Relaxed point defects in MgAl10O16 (R3m)

Each is one defect in a periodic cell, named by the atoms that it adds and removes. Nearby atoms may have rearranged, and its site needn't be the most stable one. Unless it was free, the lattice is the bulk crystal's, which may come from another functional.

One O vacancy (Al40Mg4O63), relaxed in r2SCAN:
107
Lattice="-5.6592 -3.2673 9.0381 0 6.5347 9.0381 0 0 -27.1142" pbc="T T T"
O 0 0.009 -22.041
Al -1.464 0.85 -21.083
O -0.005 1.513 -19.864
Al -2.836 -1.63 -19.324
Al -0.006 3.271 -19.324
O -1.243 0.717 -17.499
O -0.003 3.269 -17.517
Al -4.233 -0.823 -16.371
Al 0 1.646 -16.37
Al -1.407 4.08 -16.365
O -2.828 -0.015 -15.481
O -1.402 2.457 -15.474
O 0 0.001 -15.34
Al -5.658 -3.264 -14.865
Al -2.832 1.631 -14.865
Al -0.006 0.005 -13.56
Al -2.675 4.812 -13.485
O -2.837 1.629 -13.003
O -4.254 -0.811 -12.915
O -1.41 -0.812 -12.917
O -0.02 1.645 -12.931
Al -1.394 2.501 -12.055
Al -0.034 4.858 -12.055
Al -4.198 -2.423 -12.035
Al -2.83 -0.054 -12.035
Al -4.298 2.477 -12.045
O -2.83 -1.633 -11.003
O -0.033 3.287 -11.03
O -4.143 0.882 -10.826
O -1.525 0.881 -10.828
O -2.828 3.148 -10.827
O -1.31 5.776 -10.827
Al -0.007 -0.002 -10.282
Al -2.829 1.631 -9.617
Mg -2.829 -1.634 -9.032
Mg 0 3.267 -9.037
O -4.418 -2.55 -8.459
O -0.002 -0.001 -8.477
O -2.831 0.2 -8.459
O -1.587 2.349 -8.461
O -4.072 2.351 -8.461
O -2.828 4.9 -8.481
Al -4.255 0.811 -7.332
Al -1.401 0.809 -7.33
Al -2.826 3.28 -7.33
Al -1.424 5.709 -7.33
O -4.257 -0.81 -6.442
O -1.405 -0.812 -6.442
O -5.658 1.619 -6.436
O -0.002 1.616 -6.436
O -4.231 4.09 -6.443
O -1.418 4.086 -6.443
O -2.831 1.634 -6.302
Al -2.831 -1.633 -5.826
Al -2.837 1.637 -4.522
O -2.841 -1.627 -3.962
O -4.264 0.828 -3.893
O -1.426 0.823 -3.881
O -2.831 3.261 -3.879
Al -4.302 -0.783 -3.01
Al -1.377 -0.787 -3.001
Al -1.458 4.109 -2.999
O -0.004 0.002 -1.972
O -4.153 -2.377 -1.788
O -2.848 -0.116 -1.788
O -4.355 2.514 -1.79
O -1.311 2.513 -1.788
O -0.002 4.779 -1.788
Al -2.832 1.641 -1.244
Al -2.838 -1.629 -0.572
Al -5.657 3.268 -0.579
Al -0.001 3.268 -0.582
Mg -0.003 0.001 0.001
O -4.073 -0.916 0.596
O -1.591 -0.915 0.583
O -2.83 1.636 0.561
O -5.657 1.833 0.577
O -1.241 3.984 0.578
Al -2.827 0.005 1.735
Al -4.231 2.442 1.708
Al -1.427 2.445 1.704
Al -0.001 4.914 1.704
O -4.23 0.827 2.602
O -1.422 0.829 2.599
O -2.829 3.256 2.596
Al -5.649 -0.006 3.218
Al -0.002 3.268 4.514
O -5.657 -0.001 5.076
O -2.812 -0.036 5.165
O -4.255 2.457 5.157
O -1.414 2.461 5.157
O -0.009 4.895 5.157
Al -5.644 -1.688 6.023
Al -4.19 0.831 6.023
Al -2.837 3.219 6.037
O -2.833 1.636 7.066
O -4.353 -0.754 7.251
O -1.53 4.151 7.252
Mg -2.832 1.636 9.039
O -5.658 -1.433 9.615
O -4.418 0.716 9.615
O -2.832 3.469 9.621
Al -4.248 4.079 10.773
O -4.258 2.45 11.637
O -5.659 0 11.773
O -2.808 4.888 11.805
O -4.205 4.087 14.203
